Relaxed structures from a DFT study of the reaction Hf(NO3)4 → HfN4O12* (scission of its N-O bond) on bare Mo(110)

They can include metastable forms and reference structures, such as a clean host or a free molecule. Learned potentials proposed many of the starting structures, and made any amorphous part.

A slab (HfMo64N4O12), relaxed in r2SCAN+rVV10 with the first 32 atoms held:
81
Lattice="10.8912 0 0 -3.6304 10.2683 0 0 0 27.5" pbc="T T F"
Mo 0.908 1.284 6
Mo 3.63 1.284 6
Mo 6.353 1.284 6
Mo 9.076 1.284 6
Mo 0 3.851 6
Mo 2.723 3.851 6
Mo 5.446 3.851 6
Mo 8.168 3.851 6
Mo -0.908 6.418 6
Mo 1.815 6.418 6
Mo 4.538 6.418 6
Mo 7.261 6.418 6
Mo -1.815 8.985 6
Mo 0.908 8.985 6
Mo 3.63 8.985 6
Mo 6.353 8.985 6
Mo 0 0 8.223
Mo 2.723 0 8.223
Mo 5.446 0 8.223
Mo 8.168 0 8.223
Mo -0.908 2.567 8.223
Mo 1.815 2.567 8.223
Mo 4.538 2.567 8.223
Mo 7.261 2.567 8.223
Mo -1.815 5.134 8.223
Mo 0.908 5.134 8.223
Mo 3.63 5.134 8.223
Mo 6.353 5.134 8.223
Mo -2.723 7.701 8.223
Mo 0 7.701 8.223
Mo 2.723 7.701 8.223
Mo 5.446 7.701 8.223
Mo 0.931 1.255 10.443
Mo 6.341 1.27 10.447
Mo 9.078 1.264 10.439
Mo 8.178 3.868 10.448
Mo -0.888 6.433 10.449
Mo 4.536 6.413 10.441
Mo -1.794 8.973 10.427
Mo 0.903 8.953 10.432
Mo 3.6 8.989 10.429
Mo 6.358 8.975 10.448
Mo 3.648 1.245 10.461
Mo 2.729 3.839 10.497
Mo 0.015 3.851 10.495
Mo 5.417 3.868 10.486
Mo 1.843 6.388 10.465
Mo 7.267 6.428 10.452
Mo 7.272 2.615 12.539
Mo 8.262 0.035 12.592
Mo -0.787 2.458 12.645
Mo -0.023 7.649 12.559
Mo 2.728 7.648 12.558
Mo -2.71 7.687 12.643
Mo 5.383 7.791 12.573
Mo -3.512 10.245 12.556
Mo -0.874 10.254 12.59
Mo 1.956 2.508 12.67
Mo 4.639 2.452 12.716
Mo -1.798 5.124 12.651
Mo 6.261 5.203 12.71
Mo 1.86 10.199 12.746
Mo 0.811 5.063 12.783
Mo 3.582 5.174 12.773
O 6.736 6.951 13.8
O 8.515 1.684 13.905
O 2.236 4.082 13.888
O 7.678 4.334 13.86
N -0.742 4.014 13.99
O 5.923 2.656 14.153
O 4.92 5.041 14.428
O 6.088 0.216 14.63
O -1.208 3.762 15.225
Hf 7.645 2.884 15.453
N 6.538 0.844 15.571
N 4.947 4.756 15.724
O 6.033 4.348 16.142
O 8.97 1.55 16.688
O 7.853 3.153 17.582
N 8.717 2.182 17.769
O 9.188 1.938 18.829

A slab (HfMo64N4O12), relaxed in r2SCAN+rVV10 with the first 32 atoms held:
81
Lattice="10.8912 0 0 -3.6304 10.2683 0 0 0 27.5" pbc="T T F"
Mo 0.908 1.284 6
Mo 3.63 1.284 6
Mo 6.353 1.284 6
Mo 9.076 1.284 6
Mo 0 3.851 6
Mo 2.723 3.851 6
Mo 5.446 3.851 6
Mo 8.168 3.851 6
Mo -0.908 6.418 6
Mo 1.815 6.418 6
Mo 4.538 6.418 6
Mo 7.261 6.418 6
Mo -1.815 8.985 6
Mo 0.908 8.985 6
Mo 3.63 8.985 6
Mo 6.353 8.985 6
Mo 0 0 8.223
Mo 2.723 0 8.223
Mo 5.446 0 8.223
Mo 8.168 0 8.223
Mo -0.908 2.567 8.223
Mo 1.815 2.567 8.223
Mo 4.538 2.567 8.223
Mo 7.261 2.567 8.223
Mo -1.815 5.134 8.223
Mo 0.908 5.134 8.223
Mo 3.63 5.134 8.223
Mo 6.353 5.134 8.223
Mo -2.723 7.701 8.223
Mo 0 7.701 8.223
Mo 2.723 7.701 8.223
Mo 5.446 7.701 8.223
Mo 3.614 1.295 10.438
Mo 6.366 1.287 10.445
Mo 0.046 3.826 10.438
Mo 2.711 3.823 10.391
Mo 5.463 3.881 10.385
Mo 8.166 3.862 10.433
Mo -1.863 8.994 10.436
Mo 3.635 8.978 10.436
Mo 0.914 1.267 10.483
Mo 9.128 1.271 10.467
Mo -0.896 6.419 10.455
Mo 1.812 6.396 10.473
Mo 4.54 6.43 10.479
Mo 7.237 6.44 10.519
Mo 0.881 8.983 10.462
Mo 6.344 8.968 10.495
Mo 7.246 2.62 12.546
Mo 3.727 4.99 12.517
Mo 5.451 0.031 12.569
Mo 8.131 0.089 12.631
Mo 4.588 2.53 12.581
Mo -0.898 2.625 12.566
Mo -1.686 5.095 12.55
Mo -0.041 7.747 12.596
Mo -0.921 10.173 12.637
Mo 1.872 2.586 12.742
Mo 0.965 5.184 12.687
Mo 2.662 7.867 12.658
Mo 6.386 5.055 12.77
Mo 8.137 7.622 12.757
Mo 5.266 7.711 12.852
Mo -3.592 10.214 12.942
O 3.448 1.407 13.775
N 0.391 1.83 13.909
N 7.983 5.964 13.891
O 4.889 5.818 14.01
O 1.295 6.848 13.972
O 6.779 8.522 13.956
O 2.357 4.466 14.099
O 3.696 7.95 14.416
O 8.254 0.223 14.61
O 0.224 0.756 14.743
O 7.346 5.15 14.716
Hf 3.044 6.193 15.043
N 8.367 0.166 15.762
O 3.968 5.676 16.942
O 1.93 6.391 16.908
N 2.914 5.968 17.648
O 2.858 5.863 18.823

A slab (HfMo64N4O12), relaxed in r2SCAN+rVV10 with the first 32 atoms held:
81
Lattice="10.8912 0 0 -3.6304 10.2683 0 0 0 27.5" pbc="T T F"
Mo 0.908 1.284 6
Mo 3.63 1.284 6
Mo 6.353 1.284 6
Mo 9.076 1.284 6
Mo 0 3.851 6
Mo 2.723 3.851 6
Mo 5.446 3.851 6
Mo 8.168 3.851 6
Mo -0.908 6.418 6
Mo 1.815 6.418 6
Mo 4.538 6.418 6
Mo 7.261 6.418 6
Mo -1.815 8.985 6
Mo 0.908 8.985 6
Mo 3.63 8.985 6
Mo 6.353 8.985 6
Mo 0 0 8.223
Mo 2.723 0 8.223
Mo 5.446 0 8.223
Mo 8.168 0 8.223
Mo -0.908 2.567 8.223
Mo 1.815 2.567 8.223
Mo 4.538 2.567 8.223
Mo 7.261 2.567 8.223
Mo -1.815 5.134 8.223
Mo 0.908 5.134 8.223
Mo 3.63 5.134 8.223
Mo 6.353 5.134 8.223
Mo -2.723 7.701 8.223
Mo 0 7.701 8.223
Mo 2.723 7.701 8.223
Mo 5.446 7.701 8.223
Mo 3.676 1.256 10.432
Mo 6.346 1.251 10.432
Mo 5.434 3.837 10.403
Mo 8.166 3.843 10.42
Mo 4.52 6.417 10.444
Mo -1.81 8.987 10.44
Mo 3.614 8.968 10.426
Mo 0.894 1.3 10.478
Mo 9.072 1.289 10.457
Mo -0.005 3.845 10.509
Mo 2.725 3.859 10.465
Mo -0.9 6.431 10.461
Mo 1.804 6.416 10.458
Mo 7.262 6.427 10.497
Mo 0.904 8.962 10.452
Mo 6.362 8.976 10.475
Mo 0.076 0.019 12.54
Mo 7.33 2.647 12.525
Mo 5.484 0.028 12.638
Mo 8.197 0.043 12.606
Mo 1.992 2.473 12.571
Mo 4.557 2.599 12.628
Mo -1.75 5.111 12.575
Mo 3.685 5.147 12.563
Mo -0.038 7.692 12.576
Mo 2.723 7.713 12.568
Mo 5.346 7.829 12.612
Mo -0.893 10.222 12.562
Mo 6.288 5.247 12.676
Mo 0.842 5.097 12.759
Mo 8.163 7.668 12.773
Mo -0.786 2.478 13.162
O 7.608 4.228 13.81
O 8.432 1.542 13.853
O 0.882 3.408 13.858
O 5.419 1.486 14.306
O -0.659 5.433 14.334
N 6.944 6.522 14.269
O 6.636 7.879 14.29
O 9.649 3.271 15.049
N 6.098 1.625 15.427
N -0.82 4.588 15.482
O 7.37 6.128 15.489
O 6.289 2.855 15.706
Hf 7.965 4.206 15.881
O 8.611 3.103 17.683
O 7.435 4.894 17.883
N 8.028 3.913 18.501
O 8.031 3.788 19.679

A slab (HfMo64N4O12), relaxed in r2SCAN+rVV10 with the first 32 atoms held:
81
Lattice="10.8912 0 0 -3.6304 10.2683 0 0 0 27.5" pbc="T T F"
Mo 0.908 1.284 6
Mo 3.63 1.284 6
Mo 6.353 1.284 6
Mo 9.076 1.284 6
Mo 0 3.851 6
Mo 2.723 3.851 6
Mo 5.446 3.851 6
Mo 8.168 3.851 6
Mo -0.908 6.418 6
Mo 1.815 6.418 6
Mo 4.538 6.418 6
Mo 7.261 6.418 6
Mo -1.815 8.985 6
Mo 0.908 8.985 6
Mo 3.63 8.985 6
Mo 6.353 8.985 6
Mo 0 0 8.223
Mo 2.723 0 8.223
Mo 5.446 0 8.223
Mo 8.168 0 8.223
Mo -0.908 2.567 8.223
Mo 1.815 2.567 8.223
Mo 4.538 2.567 8.223
Mo 7.261 2.567 8.223
Mo -1.815 5.134 8.223
Mo 0.908 5.134 8.223
Mo 3.63 5.134 8.223
Mo 6.353 5.134 8.223
Mo -2.723 7.701 8.223
Mo 0 7.701 8.223
Mo 2.723 7.701 8.223
Mo 5.446 7.701 8.223
Mo 0.906 1.267 10.41
Mo 3.619 1.318 10.45
Mo 9.08 1.26 10.432
Mo 8.155 3.83 10.443
Mo 2.731 3.854 10.442
Mo 3.644 8.981 10.439
Mo 6.336 8.988 10.405
Mo 6.343 1.271 10.452
Mo 0.025 3.823 10.482
Mo 5.429 3.843 10.461
Mo -0.875 6.385 10.478
Mo 1.823 6.415 10.495
Mo 4.547 6.416 10.458
Mo 7.235 6.419 10.48
Mo -1.808 8.999 10.485
Mo 0.902 8.991 10.472
Mo 8.134 7.692 12.513
Mo 8.141 0.031 12.553
Mo 10.818 0.009 12.648
Mo 7.266 2.595 12.551
Mo -1.765 5.113 12.603
Mo 1.81 10.259 12.565
Mo 1.867 2.483 12.687
Mo -0.909 2.627 12.661
Mo 4.627 2.558 12.66
Mo 3.731 5.108 12.69
Mo 2.677 7.688 12.7
Mo 5.378 7.728 12.681
Mo -0.864 10.261 12.737
Mo 1.062 5.098 12.77
Mo -0.031 7.711 12.829
Mo 6.54 5.111 12.869
O 1.27 0.976 13.84
O -0.466 4.188 13.836
N 2.532 3.882 13.912
O -1.589 6.661 13.903
O 4.076 6.748 13.851
O 1.328 6.765 13.928
N 6.829 8.632 13.907
N -0.761 8.974 14.211
O 3.906 3.809 14.302
O 6.894 5.757 14.611
O 6.608 8.62 15.281
O -1.416 8.735 15.311
Hf 8.025 7.195 15.5
O -1.862 5.953 16.976
O 7.507 7.332 17.627
N 8.362 6.427 17.988
O 8.521 6.069 19.104

A slab (HfMo64N4O12), relaxed in r2SCAN+rVV10 with the first 32 atoms held:
81
Lattice="10.8912 0 0 -3.6304 10.2683 0 0 0 27.5" pbc="T T F"
Mo 0.908 1.284 6
Mo 3.63 1.284 6
Mo 6.353 1.284 6
Mo 9.076 1.284 6
Mo 0 3.851 6
Mo 2.723 3.851 6
Mo 5.446 3.851 6
Mo 8.168 3.851 6
Mo -0.908 6.418 6
Mo 1.815 6.418 6
Mo 4.538 6.418 6
Mo 7.261 6.418 6
Mo -1.815 8.985 6
Mo 0.908 8.985 6
Mo 3.63 8.985 6
Mo 6.353 8.985 6
Mo 0 0 8.223
Mo 2.723 0 8.223
Mo 5.446 0 8.223
Mo 8.168 0 8.223
Mo -0.908 2.567 8.223
Mo 1.815 2.567 8.223
Mo 4.538 2.567 8.223
Mo 7.261 2.567 8.223
Mo -1.815 5.134 8.223
Mo 0.908 5.134 8.223
Mo 3.63 5.134 8.223
Mo 6.353 5.134 8.223
Mo -2.723 7.701 8.223
Mo 0 7.701 8.223
Mo 2.723 7.701 8.223
Mo 5.446 7.701 8.223
Mo 3.63 1.278 10.428
Mo 6.333 1.279 10.449
Mo 0.01 3.839 10.445
Mo -0.902 6.445 10.405
Mo 1.824 6.416 10.443
Mo 4.504 6.437 10.439
Mo 7.225 6.417 10.389
Mo -1.811 9.014 10.435
Mo 0.906 1.284 10.502
Mo 9.083 1.276 10.491
Mo 2.725 3.833 10.473
Mo 5.42 3.83 10.457
Mo 8.165 3.844 10.491
Mo 0.907 8.998 10.455
Mo 3.656 8.978 10.467
Mo 6.362 8.996 10.469
Mo 6.189 5.248 12.532
Mo 0.013 7.675 12.54
Mo 5.411 0.034 12.563
Mo 8.222 0.018 12.595
Mo 1.833 2.591 12.574
Mo -1.732 5.069 12.61
Mo 0.888 5.136 12.563
Mo 2.704 7.72 12.575
Mo 8.161 7.709 12.557
Mo 0.02 0.054 12.705
Mo -0.861 2.56 12.743
Mo 4.575 2.553 12.666
Mo 7.36 2.585 12.715
Mo 3.546 5.185 12.67
Mo -0.906 10.238 12.655
Mo 5.366 7.706 12.894
O 5.933 3.565 13.744
O 7.822 6.036 13.728
N 8.595 3.645 13.984
N -2.531 8.514 14.397
O -2.304 9.899 14.397
O 5.761 7.14 14.633
O 3.869 5.138 14.815
O 8.229 4.109 15.204
O -2.684 7.993 15.538
N 4.408 4.314 15.622
Hf 7.115 5.95 15.646
O 3.964 3.215 15.83
O 5.465 4.724 16.236
O 8.313 5.851 17.436
O 6.517 7.034 17.509
N 7.555 6.645 18.153
O 7.814 6.949 19.268

A slab (HfMo64N4O12), relaxed in r2SCAN+rVV10 with the first 32 atoms held:
81
Lattice="10.8912 0 0 -3.6304 10.2683 0 0 0 27.5" pbc="T T F"
Mo 0.908 1.284 6
Mo 3.63 1.284 6
Mo 6.353 1.284 6
Mo 9.076 1.284 6
Mo 0 3.851 6
Mo 2.723 3.851 6
Mo 5.446 3.851 6
Mo 8.168 3.851 6
Mo -0.908 6.418 6
Mo 1.815 6.418 6
Mo 4.538 6.418 6
Mo 7.261 6.418 6
Mo -1.815 8.985 6
Mo 0.908 8.985 6
Mo 3.63 8.985 6
Mo 6.353 8.985 6
Mo 0 0 8.223
Mo 2.723 0 8.223
Mo 5.446 0 8.223
Mo 8.168 0 8.223
Mo -0.908 2.567 8.223
Mo 1.815 2.567 8.223
Mo 4.538 2.567 8.223
Mo 7.261 2.567 8.223
Mo -1.815 5.134 8.223
Mo 0.908 5.134 8.223
Mo 3.63 5.134 8.223
Mo 6.353 5.134 8.223
Mo -2.723 7.701 8.223
Mo 0 7.701 8.223
Mo 2.723 7.701 8.223
Mo 5.446 7.701 8.223
Mo 0.895 1.279 10.407
Mo 3.609 1.276 10.445
Mo 6.338 1.287 10.437
Mo -0.93 6.441 10.444
Mo 4.512 6.423 10.429
Mo -1.816 9.012 10.443
Mo 0.91 8.986 10.435
Mo 3.631 8.995 10.444
Mo 9.083 1.29 10.457
Mo -0.001 3.845 10.467
Mo 2.724 3.829 10.462
Mo 5.412 3.827 10.463
Mo 8.146 3.859 10.502
Mo 1.824 6.408 10.467
Mo 7.276 6.443 10.459
Mo 6.369 8.98 10.484
Mo 2.743 0.013 12.526
Mo 0.841 5.209 12.546
Mo 5.442 0.04 12.581
Mo 8.121 0.049 12.561
Mo 10.861 0.021 12.627
Mo -0.82 2.519 12.611
Mo 1.854 2.578 12.643
Mo 6.198 5.254 12.592
Mo -0.034 7.709 12.57
Mo 2.708 7.749 12.573
Mo 5.33 7.769 12.643
Mo 4.631 2.58 12.669
Mo 7.318 2.55 12.71
Mo -1.799 5.117 12.721
Mo -2.706 7.694 12.731
Mo 3.594 5.242 12.811
O 8.783 3.445 13.841
O 3.173 3.462 13.826
N 7.694 6.025 13.909
O 6.027 3.561 14.024
O 7.629 8.957 14.452
O 5.678 7.916 14.788
O 4 5.652 14.937
O 7.635 5.972 15.312
N 6.656 8.561 15.297
Hf 5.979 4.891 15.554
N 3.313 5.098 15.965
O 6.748 8.807 16.459
O 6.581 3.137 16.623
O 4.156 4.797 16.845
O 6.775 5.029 17.632
N 6.922 3.76 17.728
O 7.323 3.194 18.688

A slab (HfMo64N4O12), relaxed in r2SCAN+rVV10 with the first 32 atoms held:
81
Lattice="10.8912 0 0 -3.6304 10.2683 0 0 0 27.5" pbc="T T F"
Mo 0.908 1.284 6
Mo 3.63 1.284 6
Mo 6.353 1.284 6
Mo 9.076 1.284 6
Mo 0 3.851 6
Mo 2.723 3.851 6
Mo 5.446 3.851 6
Mo 8.168 3.851 6
Mo -0.908 6.418 6
Mo 1.815 6.418 6
Mo 4.538 6.418 6
Mo 7.261 6.418 6
Mo -1.815 8.985 6
Mo 0.908 8.985 6
Mo 3.63 8.985 6
Mo 6.353 8.985 6
Mo 0 0 8.223
Mo 2.723 0 8.223
Mo 5.446 0 8.223
Mo 8.168 0 8.223
Mo -0.908 2.567 8.223
Mo 1.815 2.567 8.223
Mo 4.538 2.567 8.223
Mo 7.261 2.567 8.223
Mo -1.815 5.134 8.223
Mo 0.908 5.134 8.223
Mo 3.63 5.134 8.223
Mo 6.353 5.134 8.223
Mo -2.723 7.701 8.223
Mo 0 7.701 8.223
Mo 2.723 7.701 8.223
Mo 5.446 7.701 8.223
Mo 2.758 3.823 10.418
Mo 5.45 3.859 10.416
Mo 1.818 6.442 10.432
Mo -1.829 8.985 10.444
Mo 0.901 1.282 10.478
Mo 3.615 1.29 10.468
Mo 6.333 1.293 10.458
Mo 9.071 1.279 10.463
Mo -0.005 3.833 10.455
Mo 8.166 3.851 10.457
Mo -0.928 6.437 10.465
Mo 4.522 6.427 10.482
Mo 7.249 6.422 10.466
Mo 0.894 8.997 10.466
Mo 3.644 8.993 10.463
Mo 6.359 8.985 10.457
Mo 0.97 5.075 12.433
Mo 0.003 0.01 12.602
Mo 8.144 0.044 12.555
Mo 7.251 2.605 12.556
Mo 3.716 5.086 12.603
Mo 6.386 5.121 12.587
Mo -1.839 5.214 12.639
Mo -0.06 7.701 12.639
Mo 8.063 7.762 12.598
Mo 1.85 10.265 12.621
Mo -0.888 2.567 12.664
Mo 4.544 2.586 12.65
Mo 1.755 2.698 12.723
Mo 5.438 7.651 12.691
Mo 2.676 7.779 12.66
Mo -0.915 10.243 12.652
O 4.074 0.945 13.785
O -0.192 5.91 13.925
N 3.109 6.311 14.205
O 3.883 7.492 14.342
O -0.832 3.351 14.782
O 1.775 3.044 14.873
O 2.267 6.174 15.244
Hf 0.69 4.898 15.549
N 2.814 3.061 15.755
N -0.915 2.672 15.939
O 9.345 1.67 16.041
O -1.105 5.832 16.431
O 2.56 3.882 16.625
O -0.234 3.233 16.843
O 0.742 5.818 17.522
N -0.512 6.142 17.54
O -1.048 6.667 18.457

A slab (HfMo64N4O12), relaxed in r2SCAN+rVV10 with the first 32 atoms held:
81
Lattice="10.8912 0 0 -3.6304 10.2683 0 0 0 27.5" pbc="T T F"
Mo 0.908 1.284 6
Mo 3.63 1.284 6
Mo 6.353 1.284 6
Mo 9.076 1.284 6
Mo 0 3.851 6
Mo 2.723 3.851 6
Mo 5.446 3.851 6
Mo 8.168 3.851 6
Mo -0.908 6.418 6
Mo 1.815 6.418 6
Mo 4.538 6.418 6
Mo 7.261 6.418 6
Mo -1.815 8.985 6
Mo 0.908 8.985 6
Mo 3.63 8.985 6
Mo 6.353 8.985 6
Mo 0 0 8.223
Mo 2.723 0 8.223
Mo 5.446 0 8.223
Mo 8.168 0 8.223
Mo -0.908 2.567 8.223
Mo 1.815 2.567 8.223
Mo 4.538 2.567 8.223
Mo 7.261 2.567 8.223
Mo -1.815 5.134 8.223
Mo 0.908 5.134 8.223
Mo 3.63 5.134 8.223
Mo 6.353 5.134 8.223
Mo -2.723 7.701 8.223
Mo 0 7.701 8.223
Mo 2.723 7.701 8.223
Mo 5.446 7.701 8.223
Mo 0.895 1.263 10.418
Mo 6.368 1.269 10.439
Mo 9.09 1.296 10.434
Mo -0.003 3.837 10.437
Mo 2.692 3.833 10.435
Mo 8.171 3.849 10.447
Mo -0.905 6.4 10.43
Mo -1.827 8.984 10.443
Mo 3.611 1.276 10.468
Mo 5.445 3.844 10.453
Mo 1.818 6.4 10.497
Mo 4.56 6.4 10.458
Mo 7.269 6.418 10.453
Mo 0.917 8.973 10.525
Mo 3.652 9.005 10.473
Mo 6.358 8.996 10.457
Mo 4.646 2.551 12.529
Mo 10.864 0.006 12.575
Mo 2.631 0.129 12.644
Mo 7.28 2.539 12.573
Mo 1.783 2.646 12.623
Mo 9.975 2.574 12.556
Mo 6.401 5.102 12.6
Mo -1.772 5.15 12.578
Mo 5.547 7.612 12.641
Mo -2.698 7.72 12.584
Mo 2.947 7.676 12.644
Mo 3.74 5.055 12.743
Mo 0.868 5.266 12.693
Mo -0.032 7.806 12.709
Mo 4.506 10.249 12.653
Mo 5.336 0.012 12.753
O 2.172 4.159 13.812
O 1.401 6.931 13.913
O 3.092 9.413 13.954
N 0.547 9.123 14.213
O 3.863 0.215 14.32
O 4.258 7.363 14.356
N 3.859 5.992 14.603
Hf 2.189 8.121 15.544
O 3.141 6.033 15.645
O 0.305 7.46 16.422
O 1.975 10.05 16.529
O 3.9 9.09 16.582
N 3.214 10.121 16.923
O 7.283 0.784 17.516
N 0.787 7.227 17.608
O 2.044 7.493 17.669
O 0.139 6.821 18.513

A slab (HfMo64N4O12), relaxed in r2SCAN+rVV10 with the first 32 atoms held:
81
Lattice="10.8912 0 0 -3.6304 10.2683 0 0 0 27.5" pbc="T T F"
Mo 0.908 1.284 6
Mo 3.63 1.284 6
Mo 6.353 1.284 6
Mo 9.076 1.284 6
Mo 0 3.851 6
Mo 2.723 3.851 6
Mo 5.446 3.851 6
Mo 8.168 3.851 6
Mo -0.908 6.418 6
Mo 1.815 6.418 6
Mo 4.538 6.418 6
Mo 7.261 6.418 6
Mo -1.815 8.985 6
Mo 0.908 8.985 6
Mo 3.63 8.985 6
Mo 6.353 8.985 6
Mo 0 0 8.223
Mo 2.723 0 8.223
Mo 5.446 0 8.223
Mo 8.168 0 8.223
Mo -0.908 2.567 8.223
Mo 1.815 2.567 8.223
Mo 4.538 2.567 8.223
Mo 7.261 2.567 8.223
Mo -1.815 5.134 8.223
Mo 0.908 5.134 8.223
Mo 3.63 5.134 8.223
Mo 6.353 5.134 8.223
Mo -2.723 7.701 8.223
Mo 0 7.701 8.223
Mo 2.723 7.701 8.223
Mo 5.446 7.701 8.223
Mo 0.901 1.251 10.432
Mo 3.611 1.271 10.428
Mo 6.336 1.271 10.43
Mo -0.013 3.866 10.446
Mo 2.72 3.872 10.449
Mo 8.123 3.855 10.434
Mo 4.564 6.413 10.439
Mo 7.267 6.404 10.446
Mo 9.066 1.262 10.458
Mo 5.445 3.876 10.456
Mo -0.914 6.422 10.45
Mo 1.824 6.425 10.455
Mo -1.838 8.979 10.483
Mo 0.891 8.992 10.488
Mo 3.631 8.989 10.466
Mo 6.351 8.969 10.47
Mo 9.956 2.547 12.486
Mo 8.194 0.037 12.57
Mo 4.545 2.495 12.564
Mo 7.321 2.544 12.635
Mo 2.794 7.7 12.572
Mo 5.471 7.715 12.588
Mo -2.719 7.764 12.649
Mo 5.492 0.002 12.703
Mo 2.713 0.089 12.692
Mo 0.011 0.163 12.71
Mo 1.756 2.659 12.658
Mo 3.568 5.138 12.67
Mo 6.244 5.118 12.739
Mo 0.823 5.201 12.738
Mo 9.001 5.23 12.729
Mo 0.01 7.746 12.672
O 7.676 4.105 13.843
O 1.512 8.562 13.809
O -1.365 8.669 13.838
N 4.738 4.007 13.919
O 4.226 0.907 14.083
O 1.513 1.071 14.051
N -0.557 5.708 14.188
O 2.223 5.146 14.338
N 1.764 3.81 14.402
O 4.509 3.6 15.21
Hf 3.081 2.073 15.338
O -0.523 5.945 15.374
O 1.513 3.42 15.651
O 2.397 0.639 16.814
O 4.075 1.91 17.267
N 3.296 0.964 17.698
O 3.391 0.457 18.76
